Relaxed structures from a DFT study of SiMe3(NHSiMe3) adsorbed on bare anatase TiO2(101)

They can include metastable forms and reference structures, such as a clean host or a free molecule. Learned potentials proposed many of the starting structures, and made any amorphous part.

A slab (C6H19NO160Si2Ti80), relaxed in r2SCAN+rVV10 with the first 60 atoms held:
268
Lattice="15.2732 0 0 -6.3596 12.6643 0 0 0 37" pbc="T T F"
O 1.022 1.132 5
O 8.659 1.132 5
O -1.777 3.665 5
O 5.859 3.665 5
O 3.06 6.198 5
O 10.697 6.198 5
O 0.261 8.731 5
O 7.897 8.731 5
O -2.538 11.264 5
O 5.098 11.264 5
O 3.832 1.424 5.66
O 11.469 1.424 5.66
O 1.033 3.957 5.66
O 8.669 3.957 5.66
O -1.767 6.49 5.66
O 5.87 6.49 5.66
O 3.071 9.023 5.66
O 10.707 9.023 5.66
O 0.272 11.556 5.66
O 7.908 11.556 5.66
Ti 2.092 2.314 5.878
Ti 9.729 2.314 5.878
Ti -0.707 4.847 5.878
Ti 6.929 4.847 5.878
Ti -3.506 7.38 5.878
Ti 4.13 7.38 5.878
Ti 1.331 9.913 5.878
Ti 8.968 9.913 5.878
Ti -1.468 12.445 5.878
Ti 6.168 12.445 5.878
Ti 0.23 0.257 6.408
Ti 7.866 0.257 6.408
O 6.208 1.238 6.402
O 13.845 1.238 6.402
Ti 5.067 2.79 6.408
Ti 12.704 2.79 6.408
O 3.409 3.77 6.402
O 11.046 3.77 6.402
Ti 2.268 5.323 6.408
Ti 9.905 5.323 6.408
O 0.61 6.303 6.402
O 8.247 6.303 6.402
Ti -0.531 7.856 6.408
Ti 7.105 7.856 6.408
O -2.189 8.836 6.402
O 5.447 8.836 6.402
Ti -3.331 10.389 6.408
Ti 4.306 10.389 6.408
O -4.988 11.369 6.402
O 2.648 11.369 6.402
O 1.455 1.611 7.378
O 9.092 1.611 7.378
O -1.344 4.144 7.378
O 6.293 4.144 7.378
O 3.494 6.676 7.378
O 11.13 6.676 7.378
O 0.694 9.209 7.378
O 8.331 9.209 7.378
O -2.105 11.742 7.378
O 5.532 11.742 7.378
O 12.418 2.474 8.447
O 1.985 5.006 8.448
O 9.62 5.005 8.447
O -0.813 7.541 8.448
O 6.819 7.539 8.448
O -3.614 10.075 8.447
O 8.859 12.606 8.447
O 4.784 2.47 8.452
O 4.018 10.072 8.452
O 1.218 12.6 8.463
Ti 1.12 1.236 9.32
Ti 8.74 1.222 9.321
Ti -1.681 3.766 9.32
Ti 5.955 3.766 9.322
Ti 3.158 6.303 9.321
Ti 10.79 6.301 9.319
Ti 0.359 8.839 9.319
Ti 7.989 8.837 9.32
Ti -2.437 11.37 9.319
Ti 5.188 11.368 9.322
O 2.787 0.266 9.385
O 10.415 0.263 9.387
O -0.013 2.799 9.384
O 7.619 2.794 9.387
O 4.823 5.331 9.384
O 12.46 5.332 9.383
O 2.023 7.866 9.385
O 9.658 7.865 9.383
O -0.775 10.398 9.389
O 6.857 10.398 9.385
O 5.191 0.11 9.938
O 12.825 0.112 9.919
O 2.393 2.644 9.926
O 10.027 2.643 9.921
O -0.406 5.178 9.919
O 7.23 5.176 9.922
O -3.207 7.712 9.915
O 4.43 7.71 9.929
O 1.629 10.243 9.936
O 9.265 10.245 9.918
Ti 4.047 1.662 9.995
Ti 11.678 1.663 9.985
Ti 1.247 4.196 9.986
Ti 8.887 4.188 9.986
Ti -1.555 6.726 9.981
Ti 6.088 6.724 9.988
Ti -4.355 9.259 9.98
Ti 3.286 9.258 9.995
Ti 0.482 11.788 10.029
Ti 8.119 11.795 9.984
O 0.404 0.449 10.843
O 5.241 2.982 10.849
O 12.877 2.98 10.841
O 2.444 5.516 10.845
O 10.076 5.514 10.841
O 7.276 8.05 10.844
O -0.358 8.056 10.847
O -3.151 10.58 10.845
O 4.477 10.581 10.849
O 8.037 0.445 10.859
O 0.967 3.882 11.949
O -1.833 6.417 11.938
O 10.641 8.948 11.938
O 7.838 11.481 11.949
O 3.766 1.344 11.96
O 11.4 1.345 11.951
O 8.6 3.878 11.952
O 5.804 6.41 11.954
O 2.994 8.948 11.962
O 0.196 11.467 11.998
Ti 0.122 0.137 12.805
Ti 7.736 0.111 12.822
Ti 4.962 2.664 12.813
Ti 12.594 2.663 12.807
Ti 2.165 5.203 12.806
Ti 9.789 5.199 12.807
Ti -0.631 7.748 12.794
Ti 6.989 7.738 12.809
Ti -3.426 10.275 12.792
Ti 4.19 10.269 12.813
O 6.613 1.679 12.882
O 14.251 1.685 12.87
O 3.816 4.216 12.879
O 11.448 4.216 12.861
O 1.018 6.757 12.871
O 8.647 6.751 12.864
O -1.781 9.286 12.895
O 5.848 9.285 12.875
O -4.579 11.819 12.871
O 3.046 11.814 12.886
O 1.383 1.533 13.41
O 9.02 1.531 13.413
O -1.416 4.064 13.4
O 6.223 4.06 13.416
Ti -2.555 5.621 13.448
O 3.426 6.595 13.411
O 11.056 6.597 13.396
O 8.256 9.133 13.402
O -2.181 11.658 13.444
O 5.456 11.664 13.412
Ti 3.047 0.561 13.489
Ti 10.678 0.566 13.477
Ti 0.251 3.097 13.471
Ti 7.893 3.083 13.478
Ti 5.095 5.621 13.479
Ti 2.291 8.153 13.493
Ti 9.917 8.157 13.451
O 0.616 9.124 13.461
Ti 7.121 10.698 13.472
Ti -0.523 10.68 13.591
O 11.857 1.863 14.346
O 1.426 4.391 14.344
O 9.061 4.392 14.348
O -1.381 6.918 14.328
O 6.264 6.925 14.35
O -4.179 9.454 14.329
O 8.295 11.994 14.343
O 4.233 1.852 14.356
O 3.465 9.457 14.356
O 0.666 11.996 14.385
O 2.698 0.207 15.426
O 10.353 0.198 15.423
O -0.085 2.727 15.416
O 7.559 2.719 15.424
O 4.76 5.26 15.424
O 12.389 5.255 15.394
O 1.987 7.763 15.432
O 9.589 7.793 15.397
O 6.793 10.324 15.418
O -0.853 10.341 15.522
Ti -1.647 6.644 16.316
Ti -4.424 9.162 16.318
O 5.599 0.558 16.437
O 13.234 0.577 16.389
Ti 3.945 1.55 16.388
Ti 11.576 1.556 16.391
O 2.806 3.105 16.387
O 10.442 3.111 16.394
Ti 1.146 4.085 16.382
Ti 8.782 4.084 16.392
O 0.009 5.636 16.372
O 7.651 5.641 16.392
Ti 5.991 6.615 16.394
O -2.788 8.178 16.38
O 4.855 8.168 16.4
Ti 3.192 9.151 16.389
O 2.051 10.7 16.401
O 9.676 10.706 16.37
Ti 0.373 11.655 16.415
Ti 8.02 11.685 16.382
Ti -0.725 2.031 16.914
Ti 6.927 2.014 16.924
Ti 4.126 4.552 16.921
Ti 11.765 4.575 16.904
Ti 1.331 7.077 16.939
Ti 8.974 7.104 16.908
Ti 6.164 9.624 16.92
Ti -4.294 12.158 16.928
Ti 3.357 12.159 16.921
O 0.329 0.387 17.143
O 5.181 2.913 17.143
O 12.815 2.926 17.145
O 10.022 5.454 17.142
O -0.403 7.991 17.055
O 7.232 7.983 17.149
Ti -1.481 9.609 17.136
O -3.215 10.534 17.088
O 4.427 10.514 17.146
O 7.988 0.384 17.154
O 2.382 5.437 17.155
O 3.143 0.691 17.798
O 10.792 0.678 17.8
O 0.346 3.216 17.796
O 7.987 3.212 17.801
O 5.197 5.739 17.801
O -2.449 5.781 17.767
O 2.404 8.288 17.8
O 10.077 8.273 17.77
O 7.241 10.806 17.798
O -0.335 10.805 17.882
H -0.29 6.072 18.854
H -2.981 8.364 19.032
H -5.107 10.249 18.966
H 0.961 7.342 19.273
H -4.5 11.923 19.285
N -2.209 8.95 19.371
H -1.766 12.261 19.442
C 0.103 6.752 19.609
C -4.612 10.906 19.68
Si -2.955 10.302 20.339
H 0.481 6.124 20.423
Si -1.178 7.868 20.403
C -1.785 11.745 20.402
H -2.748 6.008 20.528
H -5.301 11.015 20.522
H -0.763 11.476 20.661
H 0.594 9.496 20.872
H -2.156 12.452 21.151
C -2.32 6.678 21.279
C -0.106 8.937 21.5
H -3.137 7.139 21.829
H -1.748 6.058 21.974
H -4.277 9.077 22.046
H 0.493 8.269 22.126
C -3.42 9.754 22.076
H -0.609 9.644 22.155
H -3.752 10.658 22.598
H -2.645 9.292 22.682

A slab (C6H19NO160Si2Ti80), relaxed in r2SCAN+rVV10 with the first 60 atoms held:
268
Lattice="15.2732 0 0 -6.3596 12.6643 0 0 0 37" pbc="T T F"
O 1.022 1.132 5
O 8.659 1.132 5
O -1.777 3.665 5
O 5.859 3.665 5
O 3.06 6.198 5
O 10.697 6.198 5
O 0.261 8.731 5
O 7.897 8.731 5
O -2.538 11.264 5
O 5.098 11.264 5
O 3.832 1.424 5.66
O 11.469 1.424 5.66
O 1.033 3.957 5.66
O 8.669 3.957 5.66
O -1.767 6.49 5.66
O 5.87 6.49 5.66
O 3.071 9.023 5.66
O 10.707 9.023 5.66
O 0.272 11.556 5.66
O 7.908 11.556 5.66
Ti 2.092 2.314 5.878
Ti 9.729 2.314 5.878
Ti -0.707 4.847 5.878
Ti 6.929 4.847 5.878
Ti -3.506 7.38 5.878
Ti 4.13 7.38 5.878
Ti 1.331 9.913 5.878
Ti 8.968 9.913 5.878
Ti -1.468 12.445 5.878
Ti 6.168 12.445 5.878
Ti 0.23 0.257 6.408
Ti 7.866 0.257 6.408
O 6.208 1.238 6.402
O 13.845 1.238 6.402
Ti 5.067 2.79 6.408
Ti 12.704 2.79 6.408
O 3.409 3.77 6.402
O 11.046 3.77 6.402
Ti 2.268 5.323 6.408
Ti 9.905 5.323 6.408
O 0.61 6.303 6.402
O 8.247 6.303 6.402
Ti -0.531 7.856 6.408
Ti 7.105 7.856 6.408
O -2.189 8.836 6.402
O 5.447 8.836 6.402
Ti -3.331 10.389 6.408
Ti 4.306 10.389 6.408
O -4.988 11.369 6.402
O 2.648 11.369 6.402
O 1.455 1.611 7.378
O 9.092 1.611 7.378
O -1.344 4.144 7.378
O 6.293 4.144 7.378
O 3.494 6.676 7.378
O 11.13 6.676 7.378
O 0.694 9.209 7.378
O 8.331 9.209 7.378
O -2.105 11.742 7.378
O 5.532 11.742 7.378
O 4.782 2.474 8.449
O 12.417 2.473 8.45
O 1.983 5.006 8.448
O -0.816 7.539 8.448
O 6.82 7.538 8.449
O -3.616 10.072 8.447
O 4.021 10.072 8.449
O 8.858 12.605 8.448
O 9.618 5.004 8.453
O 1.222 12.604 8.45
Ti 1.115 1.237 9.321
Ti 8.752 1.235 9.32
Ti -1.684 3.769 9.322
Ti 5.955 3.769 9.321
Ti 3.156 6.301 9.321
Ti 10.787 6.297 9.322
Ti 0.356 8.833 9.321
Ti 7.991 8.835 9.322
Ti -2.444 11.368 9.32
Ti 5.192 11.368 9.322
O 2.783 0.266 9.384
O 10.419 0.266 9.386
O -0.017 2.799 9.385
O 7.62 2.797 9.387
O 4.822 5.331 9.385
O 12.456 5.33 9.386
O 2.023 7.864 9.384
O 9.658 7.862 9.385
O -0.777 10.397 9.385
O 6.859 10.397 9.384
O 5.19 0.112 9.922
O 12.826 0.112 9.925
O 2.39 2.645 9.924
O 10.026 2.644 9.927
O -0.409 5.178 9.922
O 7.229 5.176 9.928
O -3.208 7.71 9.921
O 4.429 7.71 9.925
O 1.63 10.243 9.924
O 9.266 10.243 9.921
Ti 4.045 1.661 9.987
Ti 11.682 1.662 9.989
Ti 1.246 4.196 9.987
Ti 8.883 4.192 9.998
Ti -1.554 6.728 9.987
Ti 6.085 6.727 9.989
Ti -4.352 9.257 9.985
Ti 3.285 9.26 9.988
Ti 0.483 11.79 9.991
Ti 8.122 11.792 9.987
O 8.037 0.449 10.848
O 0.4 0.45 10.844
O 5.242 2.981 10.847
O 12.875 2.982 10.846
O 2.441 5.515 10.845
O 10.074 5.512 10.849
O -0.359 8.047 10.845
O 7.277 8.048 10.846
O -3.159 10.581 10.844
O 4.479 10.58 10.846
O 10.637 8.944 11.947
O 3.764 1.344 11.95
O 11.395 1.347 11.955
O 0.961 3.882 11.952
O 8.595 3.872 11.967
O -1.837 6.411 11.951
O 5.802 6.409 11.954
O 3 8.946 11.953
O 0.196 11.475 11.954
O 7.838 11.477 11.952
Ti 0.113 0.136 12.809
Ti 7.754 0.133 12.804
Ti 4.959 2.668 12.808
Ti 12.589 2.667 12.813
Ti 2.157 5.199 12.809
Ti 9.786 5.191 12.814
Ti -0.642 7.73 12.809
Ti 6.992 7.732 12.812
Ti -3.442 10.268 12.804
Ti 4.195 10.265 12.811
O 6.61 1.681 12.885
O 14.244 1.684 12.875
O 3.814 4.217 12.873
O 11.445 4.216 12.877
O 1.013 6.749 12.874
O 8.647 6.747 12.873
O -1.789 9.281 12.871
O 5.849 9.281 12.875
O -4.588 11.816 12.87
O 3.05 11.816 12.874
O 1.378 1.532 13.405
O 9.014 1.526 13.43
O -1.421 4.063 13.413
O 6.217 4.059 13.427
O 3.42 6.596 13.41
O 11.054 6.594 13.411
O 0.619 9.126 13.415
O 8.255 9.128 13.411
O -2.183 11.659 13.421
O 5.458 11.661 13.411
Ti 3.042 0.56 13.471
Ti 10.684 0.559 13.48
Ti 0.246 3.095 13.476
Ti 7.883 3.087 13.509
Ti -2.554 5.627 13.476
Ti 5.086 5.625 13.479
Ti 2.288 8.158 13.478
Ti 9.921 8.153 13.468
Ti -0.518 10.684 13.484
Ti 7.125 10.691 13.478
O 4.214 1.858 14.345
O 1.42 4.388 14.348
O -1.379 6.921 14.347
O -4.182 9.455 14.341
O 3.461 9.453 14.349
O 0.661 11.978 14.344
O 8.293 11.99 14.349
O 11.854 1.859 14.352
O 9.056 4.388 14.36
O 6.261 6.921 14.351
O 2.694 0.204 15.414
O 10.364 0.177 15.422
O -0.091 2.719 15.421
O 4.742 5.262 15.421
O 12.385 5.255 15.421
O 1.957 7.779 15.421
O 9.585 7.786 15.413
O -0.847 10.305 15.43
O 6.787 10.318 15.423
O 7.545 2.719 15.459
O 5.602 0.569 16.369
O 13.229 0.564 16.397
Ti 3.948 1.55 16.369
Ti 11.57 1.546 16.395
O 2.791 3.095 16.39
O 10.432 3.098 16.401
Ti 1.135 4.075 16.391
Ti 8.77 4.074 16.402
O -0.005 5.629 16.39
O 7.636 5.631 16.398
Ti -1.661 6.618 16.389
Ti 5.979 6.606 16.395
O -2.797 8.171 16.383
O 4.839 8.158 16.396
Ti -4.452 9.15 16.363
Ti 3.179 9.137 16.393
O 2.042 10.687 16.387
O 9.671 10.7 16.387
Ti 0.388 11.678 16.358
Ti 8.01 11.676 16.394
Ti -0.729 2.02 16.921
Ti 4.106 4.554 16.916
Ti 11.75 4.557 16.921
Ti 1.312 7.082 16.919
Ti 8.959 7.09 16.919
Ti 6.154 9.613 16.924
Ti 3.359 12.142 16.919
Ti -4.292 12.158 16.911
Ti 6.913 2.016 16.986
Ti -1.478 9.625 16.956
O 0.331 0.378 17.147
O 7.987 0.37 17.114
O 5.165 2.916 17.124
O 12.807 2.91 17.147
O 2.368 5.437 17.15
O 10.013 5.447 17.146
O -0.419 7.975 17.137
O 7.214 7.973 17.149
O -3.222 10.524 17.105
O 4.414 10.498 17.152
O 3.164 0.662 17.794
O 10.777 0.669 17.802
O 0.343 3.202 17.8
O 7.996 3.217 17.826
O -2.455 5.744 17.798
O 5.184 5.728 17.8
O 2.382 8.266 17.801
O 10.036 8.275 17.786
O -0.399 10.83 17.792
O 7.224 10.798 17.802
H 6.004 0.671 18.759
H -2.849 8.773 18.967
H -4.967 10.752 19.216
H -2.562 12.425 19.61
C 6.176 1.174 19.717
H -1.247 9.121 19.714
H 7.224 1.46 19.823
H 5.549 2.065 19.777
C -2.315 8.971 19.903
H 0.787 10.78 20.038
C -4.84 10.665 20.301
N -2.211 11.927 20.422
H -2.408 8.046 20.477
H 9.841 9.792 20.586
Si -3.047 10.466 20.798
H -5.286 11.546 20.768
C 0.615 11.197 21.033
Si -0.691 12.534 20.977
H 1.561 11.593 21.41
H 0.326 10.375 21.692
C -2.917 10.152 22.635
C 5.533 0.654 22.667
H 4.781 1.447 22.671
H -3.448 9.237 22.91
H 6.485 1.089 22.98
H -1.878 10.03 22.954
H -3.346 10.977 23.206
H -1.118 12.583 23.42

A slab (C6H19NO160Si2Ti80), relaxed in r2SCAN+rVV10 with the first 60 atoms held:
268
Lattice="15.2732 0 0 -6.3596 12.6643 0 0 0 37" pbc="T T F"
O 1.022 1.132 5
O 8.659 1.132 5
O -1.777 3.665 5
O 5.859 3.665 5
O 3.06 6.198 5
O 10.697 6.198 5
O 0.261 8.731 5
O 7.897 8.731 5
O -2.538 11.264 5
O 5.098 11.264 5
O 3.832 1.424 5.66
O 11.469 1.424 5.66
O 1.033 3.957 5.66
O 8.669 3.957 5.66
O -1.767 6.49 5.66
O 5.87 6.49 5.66
O 3.071 9.023 5.66
O 10.707 9.023 5.66
O 0.272 11.556 5.66
O 7.908 11.556 5.66
Ti 2.092 2.314 5.878
Ti 9.729 2.314 5.878
Ti -0.707 4.847 5.878
Ti 6.929 4.847 5.878
Ti -3.506 7.38 5.878
Ti 4.13 7.38 5.878
Ti 1.331 9.913 5.878
Ti 8.968 9.913 5.878
Ti -1.468 12.445 5.878
Ti 6.168 12.445 5.878
Ti 0.23 0.257 6.408
Ti 7.866 0.257 6.408
O 6.208 1.238 6.402
O 13.845 1.238 6.402
Ti 5.067 2.79 6.408
Ti 12.704 2.79 6.408
O 3.409 3.77 6.402
O 11.046 3.77 6.402
Ti 2.268 5.323 6.408
Ti 9.905 5.323 6.408
O 0.61 6.303 6.402
O 8.247 6.303 6.402
Ti -0.531 7.856 6.408
Ti 7.105 7.856 6.408
O -2.189 8.836 6.402
O 5.447 8.836 6.402
Ti -3.331 10.389 6.408
Ti 4.306 10.389 6.408
O -4.988 11.369 6.402
O 2.648 11.369 6.402
O 1.455 1.611 7.378
O 9.092 1.611 7.378
O -1.344 4.144 7.378
O 6.293 4.144 7.378
O 3.494 6.676 7.378
O 11.13 6.676 7.378
O 0.694 9.209 7.378
O 8.331 9.209 7.378
O -2.105 11.742 7.378
O 5.532 11.742 7.378
O 4.782 2.474 8.448
O 1.983 5.006 8.448
O -0.817 7.538 8.448
O 6.821 7.538 8.449
O -3.616 10.071 8.448
O 4.022 10.072 8.448
O 1.222 12.605 8.449
O 8.857 12.604 8.449
O 12.417 2.472 8.452
O 9.619 5.004 8.453
Ti 1.115 1.236 9.322
Ti 8.753 1.235 9.319
Ti -1.686 3.766 9.322
Ti 5.956 3.768 9.321
Ti 3.156 6.3 9.321
Ti 10.788 6.298 9.322
Ti 0.355 8.833 9.321
Ti 7.992 8.834 9.322
Ti -2.446 11.368 9.32
Ti 5.193 11.368 9.321
O 2.782 0.266 9.384
O 10.42 0.266 9.386
O -0.018 2.798 9.386
O 7.622 2.797 9.386
O 4.823 5.331 9.385
O 12.456 5.33 9.387
O 2.023 7.864 9.384
O 9.659 7.863 9.386
O -0.778 10.396 9.384
O 6.86 10.397 9.385
O 5.189 0.112 9.92
O 12.826 0.111 9.928
O 2.39 2.645 9.923
O 10.027 2.643 9.928
O -0.409 5.178 9.922
O 7.229 5.176 9.928
O -3.208 7.709 9.923
O 4.43 7.71 9.923
O 1.63 10.243 9.921
O 9.266 10.243 9.924
Ti 4.045 1.662 9.985
Ti 11.682 1.661 9.995
Ti 1.245 4.195 9.987
Ti 8.883 4.192 9.997
Ti -1.553 6.726 9.987
Ti 6.085 6.727 9.989
Ti -4.351 9.258 9.987
Ti 3.284 9.259 9.985
Ti 0.482 11.79 9.988
Ti 8.123 11.792 9.989
O 0.4 0.45 10.845
O 8.04 0.448 10.847
O 5.242 2.981 10.844
O 12.874 2.981 10.849
O 2.441 5.513 10.844
O 10.075 5.512 10.85
O -0.359 8.046 10.844
O 7.279 8.047 10.846
O -3.16 10.581 10.845
O 4.479 10.581 10.845
O 3.764 1.345 11.948
O 3.001 8.945 11.947
O 0.197 11.476 11.948
O 11.393 1.344 11.963
O 0.96 3.882 11.951
O 8.599 3.871 11.965
O -1.837 6.41 11.953
O 5.801 6.411 11.954
O 10.636 8.944 11.952
O 7.838 11.476 11.955
Ti 0.114 0.136 12.811
Ti 7.758 0.135 12.799
Ti 4.96 2.667 12.808
Ti 12.586 2.663 12.816
Ti 2.158 5.197 12.809
Ti 9.788 5.193 12.816
Ti -0.643 7.73 12.809
Ti 6.994 7.731 12.812
Ti -3.446 10.267 12.809
Ti 4.198 10.267 12.806
O 6.613 1.682 12.879
O 14.243 1.683 12.878
O 3.814 4.216 12.872
O 11.446 4.215 12.88
O 1.012 6.747 12.87
O 8.649 6.746 12.876
O -1.79 9.28 12.868
O 5.852 9.282 12.874
O -4.589 11.816 12.873
O 3.051 11.815 12.878
O 1.379 1.533 13.402
O 9.014 1.523 13.438
O -1.421 4.062 13.415
O 6.219 4.06 13.418
O 3.42 6.594 13.41
O 11.055 6.594 13.414
O 0.619 9.126 13.408
O 8.257 9.126 13.416
O -2.184 11.66 13.417
O 5.458 11.659 13.418
Ti 3.045 0.562 13.47
Ti 10.684 0.556 13.497
Ti 0.246 3.095 13.476
Ti 7.884 3.088 13.502
Ti -2.552 5.625 13.478
Ti 5.087 5.624 13.479
Ti 2.286 8.155 13.47
Ti 9.924 8.154 13.476
Ti -0.521 10.683 13.474
Ti 7.126 10.689 13.481
O 4.219 1.859 14.344
O 1.421 4.388 14.348
O -1.379 6.923 14.349
O 3.463 9.448 14.342
O -4.179 9.454 14.347
O 0.657 11.98 14.337
O 11.853 1.857 14.358
O 9.058 4.386 14.359
O 6.263 6.918 14.35
O 8.294 11.99 14.352
O 2.694 0.21 15.41
O 10.364 0.171 15.444
O -0.089 2.719 15.421
O 7.533 2.729 15.449
O 4.75 5.252 15.423
O 12.387 5.256 15.424
O 1.953 7.779 15.411
O 9.591 7.784 15.421
O -0.849 10.305 15.419
O 6.791 10.316 15.426
Ti 0.395 11.684 16.34
O 5.598 0.567 16.371
O 13.229 0.565 16.401
Ti 3.942 1.545 16.383
Ti 11.569 1.543 16.402
O 2.795 3.097 16.39
O 10.435 3.099 16.4
Ti 1.138 4.076 16.391
Ti 8.773 4.073 16.402
O 0 5.631 16.39
O 7.639 5.629 16.4
Ti -1.656 6.617 16.389
Ti 5.981 6.605 16.393
O -2.793 8.169 16.401
O 4.845 8.159 16.382
Ti -4.452 9.149 16.381
Ti 3.189 9.143 16.373
O 2.049 10.694 16.371
O 9.666 10.697 16.396
Ti 8.01 11.675 16.396
Ti -0.728 2.021 16.921
Ti 4.111 4.551 16.922
Ti 11.753 4.557 16.925
Ti 1.32 7.084 16.913
Ti 8.961 7.087 16.925
Ti -1.476 9.628 16.945
Ti 6.157 9.61 16.925
Ti -4.291 12.159 16.905
Ti 6.905 2.015 16.963
Ti 3.357 12.139 16.953
O 0.33 0.378 17.148
O 7.981 0.379 17.095
O 2.373 5.439 17.147
O -0.414 7.976 17.14
O -3.221 10.53 17.086
O 4.418 10.495 17.15
O 5.164 2.908 17.15
O 12.809 2.912 17.151
O 10.014 5.443 17.153
O 7.215 7.97 17.153
O 3.157 0.658 17.791
O 10.781 0.68 17.818
O 0.345 3.203 17.799
O 7.997 3.205 17.819
O -2.448 5.743 17.801
O 5.184 5.734 17.801
O 2.4 8.271 17.783
O 10.031 8.275 17.797
O -0.374 10.819 17.779
O 7.221 10.8 17.805
H 5.826 0.369 18.97
H 1.796 10.916 19.025
H -2.05 8.513 19.274
H -2.183 10.31 19.367
H 7.052 1.598 19.495
H 1.028 8.793 19.633
H 2.885 12.233 19.594
C 6.313 0.854 19.82
C -2.172 9.38 19.938
C 2.194 11.437 19.899
H 5.54 1.391 20.375
H 0.285 7.394 20.409
H -3.163 9.276 20.385
H 2.766 10.716 20.486
C 0.635 8.418 20.578
Si 0.828 12.246 20.897
Si -0.78 9.448 21.212
H 1.462 8.375 21.29
N -0.266 11.072 21.549
H 8.612 1.306 21.97
C 7.949 0.513 22.326
H -0.766 11.451 22.346
H -1.824 7.735 22.662
C -1.431 8.743 22.815
H 7.183 0.986 22.946
H 2.173 12.514 22.968
H -2.248 9.35 23.215
H -0.649 8.688 23.575
